Relaxed surfaces of Re4As5S4 (F-43m)

Miller indices refer to the conventional cell with roughly a = 10.0 Å. A slab's termination, or an adsorbate's site, needn't be the most stable one. Unless it was free, the lattice is the bulk crystal's, which may come from another functional.

A (100) slab with H added as an adsorbate (As10HRe8S8), relaxed in RPBE with the first 13 atoms held:
27
Lattice="7.1393 0 0 0 7.1393 0 0 0 22.4935" pbc="T T F"
As 2.185 0 5.897
As 4.955 0 5.897
S 1.76 3.57 6.175
S 5.38 3.57 6.175
Re 3.57 2.124 6.607
Re 3.57 5.015 6.607
As 0 0 7.278
Re 2.146 3.57 8.502
Re 4.993 3.57 8.502
S 3.57 1.732 8.845
S 3.57 5.407 8.845
As 0 2.047 8.891
As 0 5.093 8.891
S 5.297 0 11.074
As 1.511 3.57 11.103
As 5.616 3.57 11.101
S 1.848 0 11.193
Re 7.131 1.412 11.486
Re 7.131 5.727 11.485
As 3.57 3.568 12.65
Re 5.581 0 13.323
Re 1.283 0 13.489
S 6.999 1.822 13.807
S 6.999 5.317 13.806
As 3.523 1.404 14.038
As 3.523 5.737 14.034
H 1.408 0 15.179

A (100) slab with H added as an adsorbate (As10HRe8S8), relaxed in RPBE with the first 13 atoms held:
27
Lattice="7.1393 0 0 0 7.1393 0 0 0 22.4935" pbc="T T F"
As 2.185 0 5.897
As 4.955 0 5.897
S 1.76 3.57 6.175
S 5.38 3.57 6.175
Re 3.57 2.124 6.607
Re 3.57 5.015 6.607
As 0 0 7.278
Re 2.146 3.57 8.502
Re 4.993 3.57 8.502
S 3.57 1.732 8.845
S 3.57 5.407 8.845
As 0 2.047 8.891
As 0 5.093 8.891
As 1.522 3.572 11.094
As 5.617 3.572 11.094
S 1.836 0.006 11.163
S 5.304 0.006 11.163
Re 0 1.422 11.493
Re 0 5.727 11.504
As 3.57 3.429 12.646
Re 1.424 0.016 13.416
Re 5.715 0.016 13.416
S 0 1.844 13.826
As 3.57 5.734 13.848
S 0 5.356 13.864
As 3.57 1.329 14.183
H 3.57 5.124 15.252

A (100) slab with NH added as an adsorbate (As10HNRe8S8), relaxed in RPBE with the first 13 atoms held:
28
Lattice="7.1393 0 0 0 7.1393 0 0 0 22.4935" pbc="T T F"
As 2.185 0 5.897
As 4.955 0 5.897
S 1.76 3.57 6.175
S 5.38 3.57 6.175
Re 3.57 2.124 6.607
Re 3.57 5.015 6.607
As 0 0 7.278
Re 2.146 3.57 8.502
Re 4.993 3.57 8.502
S 3.57 1.732 8.845
S 3.57 5.407 8.845
As 0 2.047 8.891
As 0 5.093 8.891
As 1.485 3.567 11.075
As 5.61 3.569 11.107
S 5.302 7.092 11.14
S 1.833 0.003 11.18
Re 7.11 1.413 11.48
Re 0.02 5.719 11.497
As 3.545 3.718 12.649
Re 1.416 0.137 13.446
Re 5.686 7.1 13.395
As 3.564 1.42 13.79
S 7.01 1.859 13.786
S 0.048 5.379 13.87
As 3.612 5.732 14.142
N 2.443 0.884 15.216
H 1.997 1.69 15.676

A (100) slab with NH added as an adsorbate (As10HNRe8S8), relaxed in RPBE with the first 13 atoms held:
28
Lattice="7.1393 0 0 0 7.1393 0 0 0 22.4935" pbc="T T F"
As 2.185 0 5.897
As 4.955 0 5.897
S 1.76 3.57 6.175
S 5.38 3.57 6.175
Re 3.57 2.124 6.607
Re 3.57 5.015 6.607
As 0 0 7.278
Re 2.146 3.57 8.502
Re 4.993 3.57 8.502
S 3.57 1.732 8.845
S 3.57 5.407 8.845
As 0 2.047 8.891
As 0 5.093 8.891
As 1.524 3.57 11.091
As 5.593 3.57 11.088
S 1.824 0 11.204
S 5.266 0 11.177
Re 7.119 1.418 11.503
Re 7.119 5.721 11.503
As 3.56 3.57 12.561
Re 5.649 0 13.417
Re 1.356 0 13.457
S 7.044 1.832 13.834
S 7.044 5.308 13.834
As 3.482 1.412 14.173
As 3.482 5.727 14.173
N 2.454 0 15.258
H 2.151 0 16.238

A (100) slab with NH added as an adsorbate (As10HNRe8S8), relaxed in RPBE with the first 13 atoms held:
28
Lattice="7.1393 0 0 0 7.1393 0 0 0 22.4935" pbc="T T F"
As 2.185 0 5.897
As 4.955 0 5.897
S 1.76 3.57 6.175
S 5.38 3.57 6.175
Re 3.57 2.124 6.607
Re 3.57 5.015 6.607
As 0 0 7.278
Re 2.146 3.57 8.502
Re 4.993 3.57 8.502
S 3.57 1.732 8.845
S 3.57 5.407 8.845
As 0 2.047 8.891
As 0 5.093 8.891
S 5.309 -0.001 11.053
As 1.495 3.569 11.092
As 5.607 3.57 11.077
Re 7.127 1.412 11.472
Re 7.127 5.727 11.473
S 1.881 7.138 11.534
As 3.576 3.569 12.631
Re 5.586 0.001 13.319
S 6.962 1.862 13.767
S 6.959 5.278 13.769
Re 1.251 7.138 13.905
As 3.624 1.43 14.074
As 3.624 5.706 14.075
N 1.439 7.137 15.694
H 2.171 7.136 16.41
